Relaxed structures from a DFT study of Cu on Ga's site at the Ga core of the 30° Shockley partial in GaAs (F-43m)

They can include metastable forms and reference structures, such as a clean host or a free molecule. Learned potentials proposed many of the starting structures, and made any amorphous part.

The defect in the dipole's cell (As288CuGa287, charge +3, net moment 1 μB), relaxed in r2SCAN:
576
Lattice="21.4436 -19.6645 0.9696 20.3312 19.6645 -0.8532 0 0 16.0337" pbc="T T T"
As 12.492 9.396 -0.352
Ga 28.722 10.217 -0.284
As 17.193 6.131 -0.177
Ga 26.447 6.952 -0.185
As 19.484 9.396 -0.167
As 26.421 9.397 -0.203
Ga 14.823 10.212 -0.241
Ga 21.798 10.209 -0.158
As 14.845 12.682 -0.233
Ga 17.178 13.489 -0.154
Ga 24.11 13.478 -0.158
Ga 17.261 3.68 -0.103
Ga 24.206 3.674 -0.065
As 24.149 6.125 -0.133
Ga 19.511 6.942 -0.142
As 21.8 12.664 -0.136
As 24.132 15.931 -0.093
As 17.238 15.95 -0.085
As 21.91 2.851 -0.045
Ga 19.573 16.78 -0.049
As 12.972 -0.46 0.147
As 19.74 -0.414 0.088
As 26.663 -0.426 0.125
Ga 15.218 0.41 0.066
Ga 22.043 0.401 0.083
As 17.568 -3.681 0.219
As 24.539 -3.693 0.241
Ga 19.873 -2.865 0.195
Ga 12.989 -2.919 0.288
Ga 26.855 -2.88 0.28
As 29.289 -6.957 0.421
As 31.629 -3.622 0.426
Ga 10.729 -6.304 0.465
Ga 31.615 -6.112 0.516
As 10.757 -3.896 0.472
As 8.393 -7.014 0.592
Ga 6.097 -2.904 0.709
Ga 33.988 -2.886 0.784
As 6.134 -0.431 0.847
Ga 3.897 0.44 0.946
As 34.262 -0.411 1.051
As 41.181 -0.418 1.065
Ga 38.888 0.425 1.099
As 4.221 2.88 1.189
Ga 6.584 3.678 1.261
Ga 34.54 3.784 1.422
As 6.637 6.135 1.37
Ga 32.187 0.666 1.526
As 34.538 6.214 1.504
As 32.219 3.048 1.647
Ga 8.982 6.913 1.564
Ga 11.325 10.228 1.629
As 11.428 2.803 1.686
As 13.688 6.123 1.729
Ga 29.9 7.004 1.696
As 29.893 9.439 1.706
As 9.579 -0.625 1.759
Ga 13.744 3.667 1.807
As 27.614 6.153 1.817
Ga 16.013 6.942 1.809
As 15.996 9.401 1.776
As 22.956 9.392 1.845
Ga 18.32 10.212 1.832
Ga 25.263 10.207 1.81
As 25.258 12.655 1.829
As 18.434 2.856 1.927
Ga 20.742 3.673 1.945
Ga 27.648 3.707 1.865
As 20.677 6.125 1.874
Ga 22.985 6.941 1.868
As 18.334 12.671 1.851
Ga 20.655 13.487 1.876
As 20.704 15.944 1.946
Ga 23.022 16.774 1.938
As 25.372 2.857 1.951
Ga 21.051 -15.953 2.149
As 16.287 -0.415 2.126
As 23.218 -0.422 2.107
As 30.134 -0.411 2.119
Ga 11.764 0.39 2.079
Ga 18.586 0.408 2.092
Ga 25.506 0.408 2.1
As 18.73 -16.782 2.168
As 21.111 -13.499 2.237
As 21.048 -3.685 2.21
Ga 16.414 -2.867 2.225
Ga 23.358 -2.874 2.223
Ga 16.518 -12.651 2.287
Ga 23.434 -12.684 2.255
As 16.509 -10.207 2.324
As 23.454 -10.227 2.291
Ga 18.821 -9.397 2.286
Ga 25.779 -9.421 2.341
As 25.772 -6.96 2.323
As 18.794 -6.948 2.277
Ga 21.106 -6.137 2.268
As 14.12 -3.702 2.308
As 28.066 -3.684 2.321
Ga 14.159 -6.154 2.35
Ga 28.098 -6.151 2.399
Ga 9.554 -3.012 2.402
Ga 30.398 -2.873 2.377
As 30.447 -10.274 2.495
Ga 11.876 -9.429 2.461
As 11.863 -6.991 2.491
As 32.787 -6.956 2.552
Ga 7.231 -6.204 2.609
Ga 35.125 -6.169 2.734
As 7.248 -3.76 2.66
Ga 7.487 0.409 2.737
As 35.174 -3.697 2.794
Ga 37.527 -2.891 2.892
As 2.821 -0.426 2.951
Ga 0.539 0.424 2.993
As 37.706 -0.422 3.084
Ga 35.446 0.479 3.095
As 7.796 2.82 3.255
As 35.62 2.918 3.408
Ga 33.391 6.998 3.537
Ga 10.171 3.575 3.612
As 10.163 6.061 3.601
Ga 31.038 3.796 3.685
As 31.074 6.22 3.683
Ga 12.491 6.916 3.708
As 12.492 9.392 3.658
Ga 28.73 10.231 3.724
As 17.187 6.126 3.832
Ga 26.45 6.959 3.825
As 19.484 9.396 3.841
As 26.427 9.406 3.806
Ga 14.822 10.207 3.768
As 14.844 12.675 3.779
Ga 24.124 13.489 3.849
As 14.929 2.851 3.856
As 28.802 2.896 3.888
Ga 17.252 3.671 3.909
Ga 24.211 3.681 3.944
As 24.152 6.13 3.876
Ga 19.506 6.94 3.868
Ga 21.8 10.212 3.85
As 21.81 12.669 3.871
Ga 17.175 13.483 3.855
As 17.229 15.945 3.924
As 24.175 15.946 3.913
As 21.917 2.854 3.963
Ga 19.561 16.774 3.96
As 22.186 -16.783 4.146
As 19.772 -0.417 4.095
As 26.695 -0.426 4.125
Ga 15.062 0.407 4.098
Ga 22.063 0.405 4.094
Ga 28.96 0.464 4.098
Ga 24.518 -15.955 4.168
Ga 17.609 -15.938 4.191
Ga 19.964 -12.671 4.25
As 17.582 -3.688 4.227
As 24.544 -3.689 4.248
Ga 19.884 -2.869 4.204
As 12.736 -0.438 4.201
As 17.647 -13.487 4.278
As 24.585 -13.502 4.262
Ga 26.918 -12.696 4.333
As 19.972 -10.218 4.287
Ga 15.355 -9.406 4.342
Ga 22.291 -9.407 4.292
As 15.33 -6.961 4.338
As 22.273 -6.952 4.28
Ga 17.636 -6.139 4.283
Ga 24.594 -6.147 4.312
Ga 12.942 -2.885 4.3
Ga 26.863 -2.882 4.293
As 13.051 -10.237 4.427
As 26.948 -10.234 4.359
As 29.29 -6.956 4.43
As 31.637 -3.629 4.448
Ga 29.282 -9.433 4.473
Ga 10.67 -6.137 4.483
Ga 31.619 -6.122 4.527
As 10.637 -3.661 4.495
As 8.383 -6.99 4.601
Ga 6.166 -2.907 4.712
Ga 33.999 -2.898 4.799
As 6.406 -0.443 4.807
Ga 4.08 0.414 4.919
As 34.267 -0.419 5.081
As 41.136 -0.424 5.078
Ga 38.858 0.43 5.119
As 4.248 2.869 5.188
Ga 6.598 3.669 5.255
As 6.646 6.13 5.367
Ga 34.546 3.797 5.456
As 34.541 6.222 5.528
Ga 32.214 0.666 5.63
Ga 8.986 6.914 5.565
Ga 11.326 10.229 5.637
As 11.387 2.78 5.718
As 32.229 3.048 5.687
As 13.676 6.107 5.743
Ga 29.903 6.998 5.708
As 29.895 9.433 5.709
Ga 13.724 3.644 5.825
As 27.615 6.152 5.826
Ga 16.006 6.932 5.819
As 15.993 9.393 5.785
Ga 18.318 10.208 5.839
Ga 25.261 10.203 5.819
As 25.252 12.65 5.843
As 18.439 2.857 5.933
Ga 27.645 3.709 5.896
As 20.677 6.126 5.881
Ga 22.984 6.941 5.877
As 22.954 9.391 5.853
As 18.335 12.668 5.858
Ga 20.657 13.487 5.88
As 20.709 15.944 5.946
Ga 23.028 16.78 5.932
As 25.373 2.855 5.96
Ga 20.745 3.675 5.951
As 16.307 -0.421 6.075
As 23.231 -0.42 6.118
Ga 18.597 0.409 6.067
Ga 25.525 0.408 6.112
As 18.724 -16.779 6.179
Ga 21.047 -15.948 6.158
As 21.106 -13.495 6.246
As 21.051 -3.683 6.222
Ga 16.414 -2.872 6.218
Ga 23.363 -2.873 6.234
As 30.148 -0.412 6.154
Ga 23.429 -12.677 6.265
Ga 16.522 -12.648 6.301
As 16.51 -10.205 6.339
As 23.452 -10.222 6.3
Ga 18.822 -9.396 6.298
As 25.773 -6.957 6.333
As 18.795 -6.946 6.29
Ga 14.163 -6.158 6.342
Ga 21.108 -6.136 6.279
As 14.121 -3.708 6.285
As 28.067 -3.684 6.335
Ga 11.629 0.38 6.275
Ga 11.878 -9.438 6.431
Ga 25.779 -9.418 6.352
As 11.866 -7 6.43
Ga 28.101 -6.153 6.411
Ga 30.4 -2.882 6.399
As 30.449 -10.274 6.502
As 32.788 -6.956 6.565
Ga 7.225 -6.215 6.631
Ga 9.522 -3.01 6.62
Ga 35.127 -6.171 6.746
As 7.223 -3.776 6.707
As 35.176 -3.699 6.812
Ga 37.53 -2.893 6.906
As 2.854 -0.417 6.892
Ga 7.349 0.429 6.936
Ga 0.564 0.425 6.954
As 37.704 -0.424 7.108
Ga 35.446 0.479 7.144
As 9.516 -0.618 7.25
As 7.759 2.847 7.283
As 35.624 2.916 7.431
Ga 10.149 3.594 7.634
As 10.154 6.073 7.612
Ga 33.384 7.023 7.559
Ga 31.042 3.8 7.731
As 31.073 6.225 7.7
Ga 12.487 6.921 7.718
As 12.492 9.397 7.668
Ga 28.723 10.214 7.731
As 17.193 6.132 7.84
Ga 26.447 6.951 7.838
As 19.483 9.397 7.85
As 26.422 9.395 7.814
Ga 14.824 10.208 7.777
As 14.848 12.675 7.789
As 14.95 2.849 7.862
As 28.807 2.895 7.908
Ga 17.26 3.681 7.913
As 24.149 6.125 7.884
Ga 19.51 6.943 7.876
Ga 21.798 10.21 7.859
As 21.799 12.664 7.881
Ga 17.18 13.485 7.863
Ga 24.109 13.479 7.858
As 17.241 15.946 7.932
As 24.132 15.932 7.924
As 21.912 2.852 7.971
Ga 24.208 3.675 7.958
Ga 19.577 16.779 7.966
As 22.192 -16.783 8.146
As 19.743 -0.413 8.104
As 26.703 -0.425 8.138
Ga 15.216 0.411 8.083
Ga 22.048 0.402 8.101
Ga 28.967 0.463 8.141
Ga 24.526 -15.958 8.166
Ga 17.612 -15.937 8.207
As 17.569 -3.681 8.235
Ga 19.874 -2.864 8.211
As 12.97 -0.46 8.164
As 17.649 -13.487 8.291
As 24.589 -13.503 8.262
Ga 19.965 -12.671 8.261
Ga 26.924 -12.705 8.335
As 19.975 -10.219 8.296
Ga 22.293 -9.407 8.302
As 15.318 -6.95 8.348
As 22.277 -6.952 8.289
Ga 17.627 -6.133 8.292
Ga 24.596 -6.145 8.322
As 24.548 -3.688 8.258
Ga 12.988 -2.92 8.305
Ga 26.868 -2.881 8.311
As 13.033 -10.202 8.438
As 26.95 -10.24 8.366
Ga 15.346 -9.397 8.352
As 29.29 -6.957 8.442
Ga 29.282 -9.434 8.482
Ga 10.729 -6.305 8.48
Ga 31.619 -6.119 8.539
As 10.757 -3.897 8.488
As 31.638 -3.627 8.467
As 8.393 -7.016 8.607
Ga 6.097 -2.903 8.725
Ga 34.002 -2.89 8.815
As 6.134 -0.43 8.862
Ga 3.897 0.441 8.96
As 34.268 -0.418 9.117
As 41.197 -0.42 9.073
Ga 38.911 0.428 9.119
As 4.221 2.881 9.205
Ga 6.584 3.679 9.278
As 6.637 6.136 9.387
Ga 34.545 3.787 9.482
As 34.541 6.217 9.535
Ga 8.982 6.914 9.581
Ga 11.324 10.233 9.649
Ga 32.228 0.666 9.742
As 11.428 2.803 9.703
As 32.229 3.053 9.726
As 13.688 6.124 9.747
Ga 29.901 7.004 9.725
As 29.893 9.439 9.721
As 9.577 -0.624 9.776
Ga 13.743 3.667 9.824
As 27.615 6.149 9.836
Ga 16.014 6.942 9.827
As 15.997 9.401 9.795
Ga 18.32 10.212 9.849
Ga 25.263 10.207 9.827
As 25.258 12.656 9.845
As 18.435 2.857 9.943
Ga 27.651 3.703 9.922
As 20.677 6.125 9.89
Ga 22.985 6.941 9.886
As 22.956 9.392 9.861
As 18.334 12.67 9.87
Ga 20.655 13.487 9.893
As 25.375 2.854 9.969
Ga 20.743 3.673 9.961
As 20.703 15.944 9.964
Ga 23.022 16.774 9.954
As 16.287 -0.415 10.141
As 23.233 -0.42 10.117
Ga 11.763 0.39 10.095
Ga 18.586 0.409 10.106
Ga 25.528 0.406 10.125
As 18.733 -16.779 10.19
Ga 21.053 -15.951 10.166
As 21.05 -3.683 10.224
Ga 16.414 -2.867 10.241
Ga 23.36 -2.872 10.24
As 30.142 -0.405 10.189
As 21.112 -13.497 10.254
Ga 23.435 -12.683 10.272
Ga 16.52 -12.648 10.312
As 16.51 -10.205 10.342
As 23.455 -10.226 10.308
Ga 18.822 -9.396 10.303
As 25.774 -6.958 10.341
As 18.795 -6.946 10.293
Ga 21.108 -6.135 10.284
As 14.12 -3.702 10.324
As 28.071 -3.68 10.349
Ga 25.78 -9.419 10.359
Ga 14.16 -6.154 10.366
Ga 28.099 -6.147 10.421
Ga 9.553 -3.012 10.418
Ga 30.406 -2.871 10.424
As 30.447 -10.272 10.514
Ga 11.876 -9.43 10.478
As 11.863 -6.992 10.507
As 32.786 -6.95 10.579
Ga 7.231 -6.203 10.624
As 7.247 -3.76 10.676
Ga 35.126 -6.168 10.753
As 35.18 -3.701 10.821
Ga 7.485 0.409 10.754
Ga 37.532 -2.89 10.908
As 2.824 -0.426 10.966
Ga 0.544 0.424 11.01
As 37.75 -0.426 11.092
Ga 35.492 0.448 11.178
As 7.795 2.82 11.272
As 35.627 2.908 11.454
Ga 10.17 3.576 11.629
As 10.163 6.061 11.618
Ga 33.384 7.001 11.568
As 31.069 6.226 11.707
Ga 12.491 6.917 11.725
As 12.493 9.394 11.676
Ga 28.729 10.234 11.738
Ga 31.061 3.798 11.794
As 17.188 6.126 11.849
Ga 26.451 6.959 11.844
As 26.427 9.407 11.822
Ga 14.822 10.21 11.787
As 14.844 12.677 11.799
As 14.929 2.851 11.872
As 28.816 2.881 11.917
Ga 17.252 3.67 11.925
As 24.153 6.129 11.891
Ga 19.507 6.941 11.885
As 19.484 9.397 11.858
Ga 21.801 10.213 11.868
As 21.81 12.67 11.889
Ga 17.175 13.486 11.873
Ga 24.124 13.489 11.866
As 17.228 15.946 11.944
As 24.174 15.947 11.931
As 21.917 2.854 11.978
Ga 24.212 3.678 11.964
Ga 19.559 16.773 11.978
As 19.774 -0.417 12.107
As 26.705 -0.418 12.147
Ga 15.063 0.407 12.114
Ga 22.066 0.404 12.104
As 22.187 -16.782 12.162
Ga 24.519 -15.955 12.184
Ga 17.601 -15.938 12.215
As 17.582 -3.688 12.242
Ga 19.885 -2.869 12.219
As 12.736 -0.437 12.217
Ga 28.993 0.442 12.218
As 17.652 -13.486 12.299
As 24.586 -13.501 12.279
Ga 19.966 -12.671 12.268
Ga 26.919 -12.695 12.35
As 19.973 -10.217 12.304
Ga 22.292 -9.407 12.309
As 22.273 -6.952 12.297
Ga 17.637 -6.139 12.299
Ga 24.593 -6.147 12.329
As 24.541 -3.689 12.264
Ga 12.943 -2.885 12.316
Ga 26.858 -2.873 12.318
As 13.051 -10.232 12.445
As 26.95 -10.232 12.376
Ga 15.355 -9.405 12.36
As 15.331 -6.959 12.354
As 29.293 -6.95 12.45
Ga 29.283 -9.427 12.491
Ga 10.67 -6.136 12.498
Ga 31.616 -6.091 12.549
As 10.637 -3.66 12.511
As 31.651 -3.599 12.486
As 8.382 -6.987 12.616
Ga 6.165 -2.907 12.729
Ga 34.023 -2.812 12.806
As 6.404 -0.443 12.825
Ga 4.078 0.414 12.938
As 34.201 -0.357 13.053
As 41.148 -0.425 13.098
Ga 38.871 0.423 13.142
As 4.247 2.869 13.205
Ga 6.598 3.669 13.272
As 6.646 6.13 13.384
Ga 34.484 3.793 13.483
As 34.542 6.225 13.548
Ga 8.987 6.915 13.582
Cu 32.218 0.625 13.653
As 11.388 2.78 13.734
As 32.237 2.942 13.701
Ga 29.9 7.011 13.724
As 29.891 9.445 13.725
Ga 11.326 10.235 13.653
Ga 13.725 3.643 13.841
As 13.677 6.107 13.759
As 27.615 6.151 13.842
Ga 16.006 6.932 13.836
As 15.994 9.394 13.803
Ga 25.261 10.204 13.835
As 18.439 2.857 13.949
Ga 27.651 3.703 13.91
As 20.678 6.125 13.897
Ga 22.986 6.94 13.892
As 22.955 9.39 13.87
Ga 18.319 10.209 13.857
As 18.334 12.669 13.876
As 25.252 12.651 13.86
Ga 20.656 13.487 13.899
As 25.372 2.855 13.977
Ga 20.745 3.673 13.967
As 20.707 15.945 13.965
Ga 23.026 16.78 13.951
As 16.308 -0.421 14.09
As 23.219 -0.422 14.132
Ga 18.599 0.408 14.082
Ga 25.512 0.403 14.121
As 18.729 -16.782 14.197
Ga 21.046 -15.95 14.176
As 21.048 -3.684 14.239
Ga 16.415 -2.872 14.234
Ga 23.359 -2.874 14.249
As 30.223 -0.352 14.212
As 21.109 -13.497 14.264
Ga 23.43 -12.679 14.282
Ga 16.52 -12.648 14.319
As 23.452 -10.224 14.317
Ga 18.823 -9.396 14.315
As 25.77 -6.96 14.349
As 18.794 -6.945 14.307
Ga 21.107 -6.137 14.296
As 14.122 -3.707 14.302
As 28.063 -3.685 14.348
Ga 11.63 0.38 14.291
As 16.511 -10.203 14.356
Ga 11.876 -9.433 14.448
Ga 25.778 -9.42 14.369
As 11.866 -6.996 14.447
Ga 14.164 -6.157 14.359
Ga 28.095 -6.149 14.426
Ga 30.371 -2.803 14.407
As 30.449 -10.271 14.518
As 32.787 -6.949 14.578
Ga 7.225 -6.215 14.648
Ga 9.523 -3.01 14.636
As 7.224 -3.776 14.724
Ga 35.122 -6.154 14.758
As 35.174 -3.683 14.817
Ga 37.526 -2.881 14.923
As 2.851 -0.417 14.914
Ga 0.56 0.423 14.978
Ga 7.348 0.429 14.953
As 37.697 -0.417 15.121
Ga 35.416 0.453 15.06
As 9.516 -0.618 15.266
As 7.759 2.847 15.3
As 35.624 2.897 15.425
As 10.155 6.073 15.628
Ga 33.376 7.028 15.565
Ga 10.149 3.594 15.651
Ga 31.064 3.801 15.652
As 31.067 6.233 15.71
Ga 12.488 6.921 15.733
As 14.95 2.848 15.879
As 28.82 2.89 15.913
Ga 28.925 0.434 16.085
As 22.192 -16.784 16.164
Ga 24.525 -15.959 16.185
Ga 17.599 -15.944 16.217
As 17.65 -13.492 16.305
As 24.589 -13.504 16.28
Ga 19.964 -12.674 16.277
As 19.974 -10.221 16.313
Ga 22.291 -9.409 16.319
As 22.273 -6.955 16.307
Ga 17.627 -6.133 16.309
Ga 24.592 -6.149 16.338
Ga 26.924 -12.706 16.352
As 26.95 -10.241 16.383
Ga 15.346 -9.396 16.369
As 15.317 -6.949 16.366
As 13.031 -10.196 16.455
Ga 29.282 -9.434 16.497
